Relaxed surfaces of Sr4SeTeSn (I212121)

Miller indices refer to the conventional cell with roughly a = 9.8 Å, b = 9.8 Å, c = 9.8 Å. A slab's termination, or an adsorbate's site, needn't be the most stable one. Unless it was free, the lattice is the bulk crystal's, which may come from another functional.

A (100) slab (6 Se, 6 Sn, 24 Sr and 6 Te atoms), relaxed in r2SCAN+rVV10 with the first 18 atoms held:
42
Lattice="9.7543 0 0 0 9.8877 0 0 0 30.3254" pbc="T T F"
Sr 2.989 6.676 12.675
Sr 6.765 8.156 12.675
Te 3.503 0 13.386
Te 6.251 4.944 13.386
Sr 6.765 1.732 14.097
Sr 2.989 3.212 14.097
Se 0 2.472 14.919
Sr 9.113 5.624 15.233
Sr 0.642 9.207 15.233
Sn 2.439 6.217 15.874
Sn 7.316 8.615 15.874
Sr 5.519 5.624 16.514
Sr 4.236 9.207 16.514
Se 4.877 2.472 16.828
Sr 7.867 1.732 17.65
Sr 1.888 3.212 17.65
Te 1.374 0 18.361
Te 8.38 4.944 18.361
Sr 0 2.471 8.507
Te 8.439 5.368 8.463
Te 1.314 9.46 8.459
Sr 1.838 6.402 9.163
Sr 7.913 8.428 9.159
Sr 4.156 0.564 10.139
Sr 5.598 4.378 10.142
Se 4.876 7.415 10.173
Sn 7.344 1.416 10.75
Sn 2.411 3.524 10.75
Sr 0.63 0.575 11.659
Sr 9.125 4.363 11.664
Se 0.003 7.413 12.122
Sr 1.699 6.723 18.932
Sr 7.617 8.11 19.393
Sr 5.336 3.927 19.842
Se 4.669 7.123 19.978
Sr 4.187 0.354 20.549
Sn 7.203 1.389 20.864
Sn 2.381 3.225 21.054
Sr 9.074 4.212 21.435
Sr 0.391 0.455 21.495
Se 0.269 7.258 21.629
Sr 2.948 6.075 22.361

A (010) slab (6 Se, 6 Sn, 24 Sr and 6 Te atoms), relaxed in r2SCAN+rVV10 with the first 16 atoms held:
42
Lattice="9.8877 0 0 0 9.9502 0 0 0 30.0314" pbc="T T F"
Se 2.472 0.954 12.577
Se 7.416 4.021 12.577
Sr 5.624 0.641 13.219
Sr 4.264 4.335 13.219
Te 4.944 7.463 13.951
Sr 8.156 6.752 14.465
Sr 1.732 8.174 14.465
Sn 8.615 0 15.016
Sn 1.273 4.975 15.016
Sr 1.732 1.777 15.567
Sr 8.156 3.199 15.567
Te 4.944 2.488 16.08
Sr 4.264 5.616 16.813
Sr 5.624 9.31 16.813
Se 7.416 5.929 17.454
Se 2.472 8.996 17.454
Se 8.005 5.925 8.077
Sr 0.969 5.164 8.326
Sr 8.485 8.927 8.326
Te 0.079 2.045 8.985
Sr 6.846 3.254 9.419
Sr 3.248 1.807 9.743
Sn 6.017 0.01 10.049
Sn 3.773 4.946 10.043
Sr 6.693 6.694 10.725
Sr 3.284 8.068 10.902
Te 0.092 7.448 11.198
Sr 9.217 0.552 11.883
Sr 0.641 4.278 11.956
Sr 0.641 5.672 18.076
Sr 9.217 9.398 18.149
Te 0.092 2.502 18.834
Sr 3.284 1.883 19.129
Sr 6.693 3.256 19.306
Sn 3.773 5.005 19.989
Sn 6.017 9.941 19.983
Sr 3.248 8.143 20.289
Sr 6.846 6.697 20.612
Te 0.079 7.905 21.047
Sr 8.485 1.024 21.706
Sr 0.969 4.786 21.706
Se 8.005 4.025 21.954

A (100) slab (6 Se, 6 Sn, 24 Sr and 6 Te atoms), relaxed in r2SCAN+rVV10 with the first 18 atoms held:
42
Lattice="9.7543 0 0 0 9.8877 0 0 0 29.6143" pbc="T T F"
Sr 2.989 6.676 11.964
Sr 6.765 8.156 11.964
Te 3.503 0 12.675
Te 6.251 4.944 12.675
Sr 6.765 1.732 13.386
Sr 2.989 3.212 13.386
Se 0 2.472 14.208
Sr 9.113 5.624 14.522
Sr 0.642 9.207 14.522
Sn 2.439 6.217 15.163
Sn 7.316 8.615 15.163
Sr 5.519 5.624 15.803
Sr 4.236 9.207 15.803
Se 4.877 2.472 16.117
Sr 7.867 1.732 16.939
Sr 1.888 3.212 16.939
Te 1.374 0 17.65
Te 8.38 4.944 17.65
Te 8.526 5.406 7.898
Te 1.228 9.425 7.898
Sr 1.923 6.337 8.225
Sr 7.831 8.495 8.225
Sr 4.046 0.515 9.361
Sr 5.708 4.429 9.361
Se 4.877 7.416 9.434
Sn 7.194 1.368 10.146
Sn 2.56 3.576 10.146
Sr 0.565 0.578 10.843
Sr 9.189 4.366 10.843
Se 0 7.416 11.821
Sr 1.883 6.699 18.32
Sr 7.871 8.133 18.32
Sr 4.279 0.697 19.434
Sr 5.475 4.247 19.434
Se 4.877 7.416 19.576
Sn 7.311 1.408 20.285
Sn 2.444 3.536 20.285
Sr 0.635 0.62 20.755
Sr 9.119 4.323 20.755
Se 0 7.416 21.011
Sr 2.929 6.375 21.895
Sr 6.825 8.457 21.895

A (101) slab (8 Se, 8 Sn, 32 Sr and 8 Te atoms), relaxed in r2SCAN+rVV10 with the first 26 atoms held:
56
Lattice="8.5428 0 0 2.5947 16.0168 0 0 0 29.4273" pbc="T T F"
Sr 6.105 2.477 12.026
Sr 3.131 10.485 12.026
Sn 2.089 7.458 12.057
Sn 7.657 15.467 12.057
Sr 1.975 0.926 12.936
Sr 8.903 4.909 12.929
Sr 7.543 8.935 12.936
Sr 5.929 12.917 12.929
Se 3.732 3.345 14.041
Sr 4.531 6.431 13.986
Se 9.301 11.354 14.041
Sr 10.1 14.439 13.986
Te 7.951 2.085 14.714
Te 4.977 10.094 14.714
Sr 4.673 0.392 15.441
Se 7.628 6.577 15.386
Sr 1.699 8.4 15.441
Se 4.654 14.585 15.386
Sr 1.724 3.96 16.498
Sr 5.971 4.087 16.491
Sr 7.293 11.969 16.498
Sr 2.997 12.096 16.491
Sr 0.418 0.491 17.401
Sn 3.512 6.468 17.37
Sr 5.987 8.499 17.401
Sn 9.081 14.477 17.37
Te 7.399 14.23 7.603
Sr 4.785 12.347 8.514
Sr 7.437 4.291 8.682
Se 2.352 10.477 8.891
Se 5.09 2.619 8.986
Sr 7.027 0.156 9.343
Sr 3.157 0.31 9.421
Sr 8.778 8.478 9.487
Sr 4.337 8.216 9.575
Sr 8.776 12.606 10.059
Sn 0.697 2.471 10.395
Sr 3.232 4.47 10.524
Sn 6.37 10.456 10.459
Te 3.313 14.008 11.02
Te 6.283 5.996 11.181
Te 3.737 1.935 18.35
Te 9.182 9.871 18.334
Sn 4.856 11.455 18.931
Sr 8.848 6.563 19.01
Sn 7.855 3.478 19.068
Sr 6.048 14.441 19.281
Sr 5.087 5.029 19.93
Sr 3.461 8.828 19.857
Sr 10.581 13.018 19.999
Sr 6.452 0.534 20.082
Se 3.44 15.639 20.426
Se 6.322 7.699 20.524
Sr 1.653 2.35 20.774
Sr 7.151 10.687 20.891
Te 8.006 13.781 21.805

A (211) slab (6 Se, 6 Sn, 24 Sr and 6 Te atoms), relaxed in r2SCAN+rVV10 with the first 17 atoms held:
42
Lattice="8.5428 0 0 0.1534 13.8884 0 0 0 27.2721" pbc="T T F"
Sr 8.382 6.819 11.439
Sr 4.245 13.656 11.484
Sr 1.413 11.222 11.744
Sr 5.584 9.374 11.888
Sr 7.041 3.381 12.373
Sr 2.793 3.487 12.443
Sn 5.252 5.986 12.887
Te 0.813 0.862 12.966
Te 8.218 9.315 13.849
Sr 2.778 7.755 13.886
Sn 3.856 11.134 13.928
Sr 6.944 12.852 13.915
Se 5.033 1.61 14.183
Se 1.137 5.078 14.654
Sr 7.066 6.68 15.528
Sr 2.813 13.731 15.484
Sr 4.234 4.245 15.789
Sr 2.747 2.009 7.94
Sr 7.093 4.76 8.163
Sr 0.123 10.352 8.483
Te 6.36 7.94 8.64
Sr 4.301 10.573 8.717
Sn 2.198 12.869 8.669
Te 5.308 2.514 9.712
Sn 1.041 4.076 9.79
Sr 8.162 0.696 9.855
Sr 3.759 6.139 9.908
Se 2.177 8.704 10.178
Se 6.759 11.889 10.438
Sr 8.297 2.339 15.935
Sr 1.488 10.325 16.747
Sr 5.746 10.488 16.836
Sn 8.024 12.98 16.889
Te 3.692 7.612 17.062
Te 2.481 2.485 17.8
Sr 1.093 5.608 17.941
Sn 6.681 4.077 18.033
Se 7.978 8.343 17.984
Sr 5.411 0.903 18.155
Se 3.651 12.268 18.224
Sr 1.351 13.838 19.204
Sr 5.833 6.785 19.275

A (011) slab (8 Se, 8 Sn, 32 Sr and 8 Te atoms), relaxed in r2SCAN+rVV10:
56
Lattice="9.9502 0 0 0 13.8893 0 0 0 29.288" pbc="T T F"
Se 6.141 2.185 7.946
Te 7.671 11.072 8.446
Te 1.968 4.413 8.538
Sr 4.661 10.391 8.54
Sr 8.935 3.281 8.776
Sr 5.07 4.689 9.17
Sr 3.29 1.369 9.334
Sr 0.637 11.726 9.514
Sr 8.165 7.949 9.629
Sr 6.857 0.118 9.977
Sn 4.997 7.858 10.279
Sn 0.134 0.863 10.458
Sr 1.838 6.892 10.616
Se 4.142 12.283 10.858
Se 8.863 5.311 11.313
Sn 0.128 9.615 11.934
Sr 6.907 10.47 11.937
Sn 4.954 2.807 11.971
Sr 1.714 3.362 12.073
Sr 3.319 9.663 12.636
Sr 8.081 2.558 12.83
Sr 5.769 6.037 12.799
Sr 0.5 13 13.053
Sr 4.232 0.159 13.533
Te 2.552 6.077 13.875
Sr 9.344 7.119 13.9
Te 7.398 13.044 14
Se 6.011 8.861 14.529
Se 1.036 1.791 14.759
Te 2.422 11.498 15.288
Sr 4.368 3.534 15.388
Te 7.528 4.576 15.413
Sr 9.207 10.494 15.755
Sr 5.475 11.542 16.235
Sr 0.794 4.616 16.489
Sr 3.106 8.095 16.458
Sr 8.294 0.99 16.652
Sr 6.689 7.291 17.215
Sn 9.929 7.846 17.317
Sr 1.931 0.183 17.351
Sn 5.104 1.038 17.354
Se 3.888 5.342 17.975
Se 9.117 12.259 18.43
Sr 6.813 3.761 18.672
Sn 5.109 9.79 18.83
Sn 0.022 2.795 19.009
Sr 1.882 10.535 19.311
Sr 3.19 2.704 19.66
Sr 5.612 12.816 19.774
Sr 8.265 9.284 19.954
Sr 0.095 5.964 20.118
Sr 3.96 7.372 20.512
Sr 9.636 0.262 20.748
Te 6.944 6.24 20.75
Te 2.695 13.47 20.842
Se 1.166 8.468 21.342
